Relaxed structures from a DFT study of adsorbed atomic S on the (111) surface of Ag (Fm-3m); unreconstructed, with the A step (close-packed, with a square microfacet), on the vicinal (557) surface with terraces 14.1 Å wide, one S per 8.6 Å of step

They can include metastable forms, forms that only their symmetry keeps from distorting, and reference structures, such as a clean host or a free molecule. Many lattices were held, and may come from another functional.

A slab (84 Ag and 1 S atoms), relaxed in PBEsol with the first 42 atoms held:
85
Lattice="8.6026 0 0 4.3013 14.2658 0 0 0 25" pbc="T T F"
Ag 3.584 9.727 5.498
Ag 6.452 9.727 5.498
Ag 9.319 9.727 5.498
Ag 5.018 12.176 5.905
Ag 7.886 12.176 5.905
Ag 10.753 12.176 5.905
Ag 2.151 0.36 6.313
Ag 5.018 0.36 6.313
Ag 7.886 0.36 6.313
Ag 3.584 2.81 6.72
Ag 6.452 2.81 6.72
Ag 9.319 2.81 6.72
Ag 2.151 5.26 7.128
Ag 5.018 5.26 7.128
Ag 7.886 5.26 7.128
Ag 3.584 7.709 7.536
Ag 6.452 7.709 7.536
Ag 9.319 7.709 7.536
Ag 5.018 10.159 7.943
Ag 7.886 10.159 7.943
Ag 10.753 10.159 7.943
Ag 6.452 12.609 8.351
Ag 9.319 12.609 8.351
Ag 12.187 12.609 8.351
Ag 0.717 0.793 8.758
Ag 3.584 0.793 8.758
Ag 6.452 0.793 8.758
Ag 2.151 3.242 9.166
Ag 5.018 3.242 9.166
Ag 7.886 3.242 9.166
Ag 3.584 5.692 9.573
Ag 6.452 5.692 9.573
Ag 9.319 5.692 9.573
Ag 5.018 8.142 9.981
Ag 7.886 8.142 9.981
Ag 10.753 8.142 9.981
Ag 3.584 10.591 10.389
Ag 6.452 10.591 10.389
Ag 9.319 10.591 10.389
Ag 5.018 13.041 10.796
Ag 7.886 13.041 10.796
Ag 10.753 13.041 10.796
Ag 2.151 1.222 11.18
Ag 5.017 1.222 11.183
Ag 7.887 1.222 11.183
Ag 3.585 3.688 11.587
Ag 6.452 3.679 11.591
Ag 9.319 3.688 11.587
Ag 2.151 6.139 12.019
Ag 5.023 6.147 12.009
Ag 7.881 6.147 12.009
Ag 3.572 8.577 12.447
Ag 6.452 8.59 12.433
Ag 9.332 8.577 12.447
Ag 5.005 11.036 12.825
Ag 7.899 11.036 12.825
Ag 10.753 11.027 12.851
Ag 6.452 13.493 13.214
Ag 9.316 13.47 13.232
Ag 12.191 13.47 13.232
Ag 0.716 1.679 13.602
Ag 3.586 1.679 13.602
Ag 6.452 1.662 13.608
Ag 2.151 4.141 14.005
Ag 5.021 4.146 14
Ag 7.883 4.146 14
Ag 3.594 6.582 14.495
Ag 6.452 6.602 14.509
Ag 9.31 6.582 14.495
Ag 5.034 9.037 14.857
Ag 7.869 9.037 14.857
Ag 10.753 8.963 14.912
Ag 6.452 11.504 15.223
Ag 3.648 11.508 15.322
Ag 9.256 11.508 15.322
Ag 5.031 13.937 15.64
Ag 7.873 13.937 15.64
Ag 10.753 13.93 15.65
Ag 2.151 2.071 16.039
Ag 5.019 2.062 16.037
Ag 7.885 2.062 16.037
Ag 3.588 4.461 16.364
Ag 6.452 4.466 16.362
Ag 9.315 4.461 16.364
S 10.753 10.4 16.864

A slab (84 Ag and 1 S atoms), relaxed in PBEsol with the first 42 atoms held:
85
Lattice="8.6026 0 0 4.3013 14.2658 0 0 0 25" pbc="T T F"
Ag 3.584 9.727 5.498
Ag 6.452 9.727 5.498
Ag 9.319 9.727 5.498
Ag 5.018 12.176 5.905
Ag 7.886 12.176 5.905
Ag 10.753 12.176 5.905
Ag 2.151 0.36 6.313
Ag 5.018 0.36 6.313
Ag 7.886 0.36 6.313
Ag 3.584 2.81 6.72
Ag 6.452 2.81 6.72
Ag 9.319 2.81 6.72
Ag 2.151 5.26 7.128
Ag 5.018 5.26 7.128
Ag 7.886 5.26 7.128
Ag 3.584 7.709 7.536
Ag 6.452 7.709 7.536
Ag 9.319 7.709 7.536
Ag 5.018 10.159 7.943
Ag 7.886 10.159 7.943
Ag 10.753 10.159 7.943
Ag 6.452 12.609 8.351
Ag 9.319 12.609 8.351
Ag 12.187 12.609 8.351
Ag 0.717 0.793 8.758
Ag 3.584 0.793 8.758
Ag 6.452 0.793 8.758
Ag 2.151 3.242 9.166
Ag 5.018 3.242 9.166
Ag 7.886 3.242 9.166
Ag 3.584 5.692 9.573
Ag 6.452 5.692 9.573
Ag 9.319 5.692 9.573
Ag 5.018 8.142 9.981
Ag 7.886 8.142 9.981
Ag 10.753 8.142 9.981
Ag 3.584 10.591 10.389
Ag 6.452 10.591 10.389
Ag 9.319 10.591 10.389
Ag 5.018 13.041 10.796
Ag 7.886 13.041 10.796
Ag 10.753 13.041 10.796
Ag 2.151 1.225 11.181
Ag 5.018 1.217 11.183
Ag 7.885 1.225 11.181
Ag 3.589 3.678 11.58
Ag 6.448 3.678 11.58
Ag 9.319 3.677 11.582
Ag 2.148 6.139 12.013
Ag 5.018 6.15 12.006
Ag 7.888 6.139 12.013
Ag 3.573 8.583 12.444
Ag 6.463 8.583 12.444
Ag 9.319 8.584 12.451
Ag 5.018 11.04 12.813
Ag 7.882 11.009 12.846
Ag 10.757 11.009 12.846
Ag 6.454 13.488 13.215
Ag 9.319 13.467 13.223
Ag 12.184 13.488 13.215
Ag 0.717 1.665 13.601
Ag 3.588 1.668 13.603
Ag 6.449 1.668 13.603
Ag 2.154 4.129 13.992
Ag 5.018 4.15 13.995
Ag 7.882 4.129 13.992
Ag 9.319 6.543 14.457
Ag 3.607 6.6 14.497
Ag 6.43 6.6 14.497
Ag 5.018 9.076 14.836
Ag 7.84 9.067 14.957
Ag 10.799 9.067 14.957
Ag 3.592 11.508 15.257
Ag 6.445 11.508 15.257
Ag 9.319 11.51 15.275
Ag 5.018 13.92 15.649
Ag 7.879 13.918 15.65
Ag 10.76 13.918 15.65
Ag 2.142 2.08 16.026
Ag 5.018 2.051 16.028
Ag 7.894 2.08 16.026
Ag 3.592 4.456 16.357
Ag 6.444 4.456 16.357
Ag 9.319 4.508 16.385
S 9.319 7.872 16.494

A slab (84 Ag and 1 S atoms), relaxed in PBEsol with the first 42 atoms held:
85
Lattice="8.6026 0 0 4.3013 14.2658 0 0 0 25" pbc="T T F"
Ag 3.584 9.727 5.498
Ag 6.452 9.727 5.498
Ag 9.319 9.727 5.498
Ag 5.018 12.176 5.905
Ag 7.886 12.176 5.905
Ag 10.753 12.176 5.905
Ag 2.151 0.36 6.313
Ag 5.018 0.36 6.313
Ag 7.886 0.36 6.313
Ag 3.584 2.81 6.72
Ag 6.452 2.81 6.72
Ag 9.319 2.81 6.72
Ag 2.151 5.26 7.128
Ag 5.018 5.26 7.128
Ag 7.886 5.26 7.128
Ag 3.584 7.709 7.536
Ag 6.452 7.709 7.536
Ag 9.319 7.709 7.536
Ag 5.018 10.159 7.943
Ag 7.886 10.159 7.943
Ag 10.753 10.159 7.943
Ag 6.452 12.609 8.351
Ag 9.319 12.609 8.351
Ag 12.187 12.609 8.351
Ag 0.717 0.793 8.758
Ag 3.584 0.793 8.758
Ag 6.452 0.793 8.758
Ag 2.151 3.242 9.166
Ag 5.018 3.242 9.166
Ag 7.886 3.242 9.166
Ag 3.584 5.692 9.573
Ag 6.452 5.692 9.573
Ag 9.319 5.692 9.573
Ag 5.018 8.142 9.981
Ag 7.886 8.142 9.981
Ag 10.753 8.142 9.981
Ag 3.584 10.591 10.389
Ag 6.452 10.591 10.389
Ag 9.319 10.591 10.389
Ag 5.018 13.041 10.796
Ag 7.886 13.041 10.796
Ag 10.753 13.041 10.796
Ag 2.154 1.224 11.183
Ag 5.015 1.224 11.183
Ag 7.886 1.229 11.207
Ag 3.584 3.677 11.588
Ag 6.454 3.679 11.597
Ag 9.317 3.679 11.597
Ag 2.148 6.142 12.008
Ag 5.021 6.142 12.008
Ag 7.886 6.136 12.022
Ag 3.584 8.587 12.424
Ag 6.451 8.568 12.436
Ag 9.32 8.568 12.436
Ag 5.021 11.03 12.818
Ag 7.886 11.026 12.819
Ag 10.75 11.03 12.818
Ag 6.454 13.484 13.22
Ag 9.317 13.484 13.22
Ag 12.187 13.482 13.206
Ag 0.746 1.672 13.638
Ag 3.584 1.682 13.642
Ag 6.423 1.672 13.638
Ag 2.164 4.149 14.013
Ag 5.005 4.149 14.013
Ag 7.886 4.137 14.015
Ag 3.584 6.628 14.479
Ag 6.445 6.593 14.525
Ag 9.327 6.593 14.525
Ag 5.022 9.039 14.861
Ag 7.886 9.029 14.858
Ag 10.749 9.039 14.861
Ag 3.584 11.452 15.255
Ag 6.451 11.452 15.26
Ag 9.32 11.452 15.26
Ag 5.011 13.86 15.629
Ag 7.886 13.859 15.628
Ag 10.76 13.86 15.629
Ag 7.886 2.021 16.014
Ag 2.105 1.998 16.111
Ag 5.064 1.998 16.111
Ag 6.466 4.449 16.365
Ag 9.305 4.449 16.365
Ag 3.584 4.689 16.378
S 3.584 2.814 17.859

A slab (84 Ag and 1 S atoms), relaxed in PBEsol with the first 42 atoms held:
85
Lattice="8.6026 0 0 4.3013 14.2658 0 0 0 25" pbc="T T F"
Ag 3.584 9.727 5.498
Ag 6.452 9.727 5.498
Ag 9.319 9.727 5.498
Ag 5.018 12.176 5.905
Ag 7.886 12.176 5.905
Ag 10.753 12.176 5.905
Ag 2.151 0.36 6.313
Ag 5.018 0.36 6.313
Ag 7.886 0.36 6.313
Ag 3.584 2.81 6.72
Ag 6.452 2.81 6.72
Ag 9.319 2.81 6.72
Ag 2.151 5.26 7.128
Ag 5.018 5.26 7.128
Ag 7.886 5.26 7.128
Ag 3.584 7.709 7.536
Ag 6.452 7.709 7.536
Ag 9.319 7.709 7.536
Ag 5.018 10.159 7.943
Ag 7.886 10.159 7.943
Ag 10.753 10.159 7.943
Ag 6.452 12.609 8.351
Ag 9.319 12.609 8.351
Ag 12.187 12.609 8.351
Ag 0.717 0.793 8.758
Ag 3.584 0.793 8.758
Ag 6.452 0.793 8.758
Ag 2.151 3.242 9.166
Ag 5.018 3.242 9.166
Ag 7.886 3.242 9.166
Ag 3.584 5.692 9.573
Ag 6.452 5.692 9.573
Ag 9.319 5.692 9.573
Ag 5.018 8.142 9.981
Ag 7.886 8.142 9.981
Ag 10.753 8.142 9.981
Ag 3.584 10.591 10.389
Ag 6.452 10.591 10.389
Ag 9.319 10.591 10.389
Ag 5.018 13.041 10.796
Ag 7.886 13.041 10.796
Ag 10.753 13.041 10.796
Ag 2.151 1.222 11.185
Ag 5.015 1.229 11.179
Ag 7.889 1.229 11.179
Ag 3.584 3.685 11.582
Ag 6.452 3.685 11.584
Ag 9.32 3.685 11.582
Ag 2.151 6.141 12.024
Ag 5.005 6.147 12.027
Ag 7.899 6.147 12.027
Ag 3.581 8.585 12.439
Ag 6.452 8.576 12.428
Ag 9.323 8.585 12.439
Ag 5.021 11.041 12.815
Ag 7.883 11.041 12.815
Ag 10.753 11.024 12.843
Ag 6.452 13.493 13.226
Ag 9.318 13.487 13.219
Ag 12.189 13.487 13.219
Ag 0.715 1.674 13.611
Ag 3.586 1.674 13.611
Ag 6.452 1.664 13.6
Ag 2.151 4.121 13.991
Ag 5.013 4.137 13.998
Ag 7.891 4.137 13.998
Ag 3.627 6.626 14.505
Ag 6.452 6.605 14.487
Ag 9.277 6.626 14.505
Ag 10.753 9.05 14.924
Ag 5.033 9.077 14.851
Ag 7.87 9.077 14.851
Ag 3.583 11.482 15.261
Ag 6.452 11.496 15.268
Ag 9.321 11.482 15.261
Ag 10.753 13.913 15.642
Ag 5.012 13.898 15.653
Ag 7.892 13.898 15.653
Ag 2.151 2.05 16.028
Ag 5.001 2.062 16.031
Ag 7.902 2.062 16.031
Ag 6.452 4.436 16.348
Ag 3.621 4.457 16.419
Ag 9.283 4.457 16.419
S 2.151 6.464 16.575

A slab (84 Ag and 1 S atoms), relaxed in PBEsol with the first 42 atoms held:
85
Lattice="8.6026 0 0 4.3013 14.2658 0 0 0 25" pbc="T T F"
Ag 3.584 9.727 5.498
Ag 6.452 9.727 5.498
Ag 9.319 9.727 5.498
Ag 5.018 12.176 5.905
Ag 7.886 12.176 5.905
Ag 10.753 12.176 5.905
Ag 2.151 0.36 6.313
Ag 5.018 0.36 6.313
Ag 7.886 0.36 6.313
Ag 3.584 2.81 6.72
Ag 6.452 2.81 6.72
Ag 9.319 2.81 6.72
Ag 2.151 5.26 7.128
Ag 5.018 5.26 7.128
Ag 7.886 5.26 7.128
Ag 3.584 7.709 7.536
Ag 6.452 7.709 7.536
Ag 9.319 7.709 7.536
Ag 5.018 10.159 7.943
Ag 7.886 10.159 7.943
Ag 10.753 10.159 7.943
Ag 6.452 12.609 8.351
Ag 9.319 12.609 8.351
Ag 12.187 12.609 8.351
Ag 0.717 0.793 8.758
Ag 3.584 0.793 8.758
Ag 6.452 0.793 8.758
Ag 2.151 3.242 9.166
Ag 5.018 3.242 9.166
Ag 7.886 3.242 9.166
Ag 3.584 5.692 9.573
Ag 6.452 5.692 9.573
Ag 9.319 5.692 9.573
Ag 5.018 8.142 9.981
Ag 7.886 8.142 9.981
Ag 10.753 8.142 9.981
Ag 3.584 10.591 10.389
Ag 6.452 10.591 10.389
Ag 9.319 10.591 10.389
Ag 5.018 13.041 10.796
Ag 7.886 13.041 10.796
Ag 10.753 13.041 10.796
Ag 2.151 1.227 11.179
Ag 5.016 1.229 11.19
Ag 7.888 1.229 11.19
Ag 3.581 3.682 11.594
Ag 6.452 3.688 11.594
Ag 9.323 3.682 11.594
Ag 2.151 6.144 12.023
Ag 5.025 6.144 12.01
Ag 7.879 6.144 12.01
Ag 3.586 8.581 12.431
Ag 6.452 8.575 12.436
Ag 9.317 8.581 12.431
Ag 5.019 11.036 12.82
Ag 7.885 11.036 12.82
Ag 10.753 11.036 12.82
Ag 6.452 13.489 13.218
Ag 9.322 13.491 13.215
Ag 12.185 13.491 13.215
Ag 0.735 1.682 13.633
Ag 3.566 1.682 13.633
Ag 6.452 1.687 13.613
Ag 2.151 4.153 14.039
Ag 5.003 4.164 14.011
Ag 7.901 4.164 14.011
Ag 3.595 6.608 14.506
Ag 6.452 6.615 14.523
Ag 9.309 6.608 14.506
Ag 5.016 9.048 14.862
Ag 7.888 9.048 14.862
Ag 10.753 9.039 14.853
Ag 3.581 11.466 15.257
Ag 6.452 11.461 15.259
Ag 9.323 11.466 15.257
Ag 5.012 13.871 15.628
Ag 7.892 13.871 15.628
Ag 10.753 13.888 15.643
Ag 5.033 2.045 16.023
Ag 7.871 2.045 16.023
Ag 2.151 1.973 16.122
Ag 6.452 4.485 16.341
Ag 3.657 4.517 16.417
Ag 9.246 4.517 16.417
S 2.151 3.534 17.997

A slab (84 Ag and 1 S atoms), relaxed in PBEsol with the first 42 atoms held:
85
Lattice="8.6026 0 0 4.3013 14.2658 0 0 0 25" pbc="T T F"
Ag 3.584 9.727 5.498
Ag 6.452 9.727 5.498
Ag 9.319 9.727 5.498
Ag 5.018 12.176 5.905
Ag 7.886 12.176 5.905
Ag 10.753 12.176 5.905
Ag 2.151 0.36 6.313
Ag 5.018 0.36 6.313
Ag 7.886 0.36 6.313
Ag 3.584 2.81 6.72
Ag 6.452 2.81 6.72
Ag 9.319 2.81 6.72
Ag 2.151 5.26 7.128
Ag 5.018 5.26 7.128
Ag 7.886 5.26 7.128
Ag 3.584 7.709 7.536
Ag 6.452 7.709 7.536
Ag 9.319 7.709 7.536
Ag 5.018 10.159 7.943
Ag 7.886 10.159 7.943
Ag 10.753 10.159 7.943
Ag 6.452 12.609 8.351
Ag 9.319 12.609 8.351
Ag 12.187 12.609 8.351
Ag 0.717 0.793 8.758
Ag 3.584 0.793 8.758
Ag 6.452 0.793 8.758
Ag 2.151 3.242 9.166
Ag 5.018 3.242 9.166
Ag 7.886 3.242 9.166
Ag 3.584 5.692 9.573
Ag 6.452 5.692 9.573
Ag 9.319 5.692 9.573
Ag 5.018 8.142 9.981
Ag 7.886 8.142 9.981
Ag 10.753 8.142 9.981
Ag 3.584 10.591 10.389
Ag 6.452 10.591 10.389
Ag 9.319 10.591 10.389
Ag 5.018 13.041 10.796
Ag 7.886 13.041 10.796
Ag 10.753 13.041 10.796
Ag 2.15 1.218 11.182
Ag 5.018 1.214 11.187
Ag 7.887 1.218 11.182
Ag 3.585 3.67 11.589
Ag 6.452 3.67 11.589
Ag 9.319 3.667 11.595
Ag 2.154 6.13 12.01
Ag 5.018 6.13 12.012
Ag 7.883 6.13 12.01
Ag 3.587 8.571 12.428
Ag 6.45 8.571 12.428
Ag 9.319 8.567 12.408
Ag 5.018 11.027 12.836
Ag 7.867 11.022 12.83
Ag 10.772 11.022 12.83
Ag 6.444 13.465 13.237
Ag 9.319 13.464 13.227
Ag 12.195 13.465 13.237
Ag 0.717 1.642 13.628
Ag 3.579 1.652 13.609
Ag 6.458 1.652 13.609
Ag 2.151 4.143 13.998
Ag 5.018 4.132 13.999
Ag 7.886 4.143 13.998
Ag 3.585 6.588 14.507
Ag 6.451 6.588 14.507
Ag 9.319 6.582 14.498
Ag 5.018 9.012 14.842
Ag 7.899 8.999 14.837
Ag 10.74 8.999 14.837
Ag 9.319 11.451 15.232
Ag 3.509 11.405 15.295
Ag 6.528 11.405 15.295
Ag 7.899 13.902 15.644
Ag 10.74 13.902 15.644
Ag 5.018 13.989 15.712
Ag 2.166 2.091 16.026
Ag 5.018 2.055 16.038
Ag 7.871 2.091 16.026
Ag 3.591 4.468 16.364
Ag 6.445 4.468 16.364
Ag 9.319 4.478 16.366
S 5.018 12.003 17.079
